Relaxed crystal structures

Cs3Rh2Cl9 (P63/mmc), relaxed in r2SCAN+rVV10:
{"group": "P6_3/mmc", "cell": {"a": 7.116, "c": 17.783}, "sites": [["Cs", "2b", 0, 0, 0.25], ["Cs", "4f", "1/3", "2/3", 0.0767], ["Rh", "4f", "1/3", "2/3", 0.6636], ["Cl", "6h", 0.5157, 0.0314, 0.25], ["Cl", "12k", 0.1783, 0.3566, 0.5905]]}

CsSiCl3 (R3m), relaxed in r2SCAN+rVV10:
{"group": "R3m", "cell": {"a": 7.943, "c": 8.541}, "sites": [["Cs", "3a", 0, 0, 0], ["Si", "3a", 0, 0, 0.5127], ["Cl", "9b", 0.1378, -0.1378, 0.3762]]}

CsSnCl3 (Pna21), relaxed in r2SCAN+rVV10:
{"group": "Pna2_1", "cell": {"a": 7.342, "b": 8.378, "c": 10.913}, "sites": [["Cs", "4a", 0.0468, 1.0031, 0.25], ["Sn", "4a", 0.5306, 0.0012, -0.0056], ["Cl", "4a", 0.5489, 0.081, 0.2236], ["Cl", "4a", 0.3263, 0.7633, 0.0489], ["Cl", "4a", 0.7454, 0.3255, 0.968]]}

CsGeCl3 (I-43m), relaxed in r2SCAN+rVV10:
{"group": "I-43m", "cell": {"a": 10.713}, "sites": [["Cs", "2a", 0, 0, 0], ["Cs", "6b", 0, 0.5, 0.5], ["Ge", "8c", 0.2555, 0.2555, 0.2555], ["Cl", "24g", 0.2506, 0.2506, 0.9782]]}

CsGaCl3 (Fm-3m), relaxed in r2SCAN+rVV10:
{"group": "Fm-3m", "cell": {"a": 10.407}, "sites": [["Cs", "8c", 0.25, 0.25, 0.25], ["Ga", "4a", 0, 0, 0], ["Ga", "4b", 0.5, 0.5, 0.5], ["Cl", "24e", 0.2291, 0, 0]]}

Cs2SnCl4 (Fmm2), relaxed in r2SCAN+rVV10:
{"group": "Fmm2", "cell": {"a": 17.128, "b": 8.015, "c": 7.575}, "sites": [["Cs", "8d", 0.3604, 0, 0], ["Sn", "4a", 0, 0, 0.0149], ["Cl", "8d", 0.1633, 0, -0.0028], ["Cl", "8c", 0, 0.2725, 0.2661]]}

CsSnCl3 (I23), relaxed in r2SCAN+rVV10:
{"group": "I23", "cell": {"a": 11.082}, "sites": [["Cs", "2a", 0, 0, 0], ["Cs", "6b", 0, 0.5, 0.5], ["Sn", "8c", 0.2447, 0.2447, 0.2447], ["Cl", "24f", 0.2744, 0.2303, 0.9801]]}

CsSnCl3 (R3c), relaxed in r2SCAN+rVV10:
{"group": "R3c", "cell": {"a": 8.229, "c": 17.182}, "sites": [["Cs", "6a", 0, 0, 0.255], ["Sn", "6a", 0, 0, 1.0149], ["Cl", "18b", 0.4505, 0.052, 0.2615]]}

CsGeCl3 (P21/c), relaxed in r2SCAN+rVV10:
{"group": "P2_1/c", "cell": {"a": 5.579, "b": 7.168, "c": 16.7, "beta": 105.32}, "sites": [["Cs", "4e", 0.0878, -0.0099, 0.3441], ["Ge", "4e", 0.3679, 0.548, 0.6123], ["Cl", "4e", 0.9544, 0.5242, 0.6217], ["Cl", "4e", 0.3187, 0.8331, 0.5434], ["Cl", "4e", 0.507, 0.7019, 0.7414]]}

CsGeCl3 (Cmc21), relaxed in r2SCAN+rVV10:
{"group": "Cmc2_1", "cell": {"a": 7.568, "b": 7.574, "c": 10.731}, "sites": [["Cs", "4a", 0, 0.0001, 0], ["Ge", "4a", 0, 0.4873, 0.2423], ["Cl", "4a", 0, 0.4973, 0.0204], ["Cl", "8b", 0.2302, 0.2725, 0.2514]]}
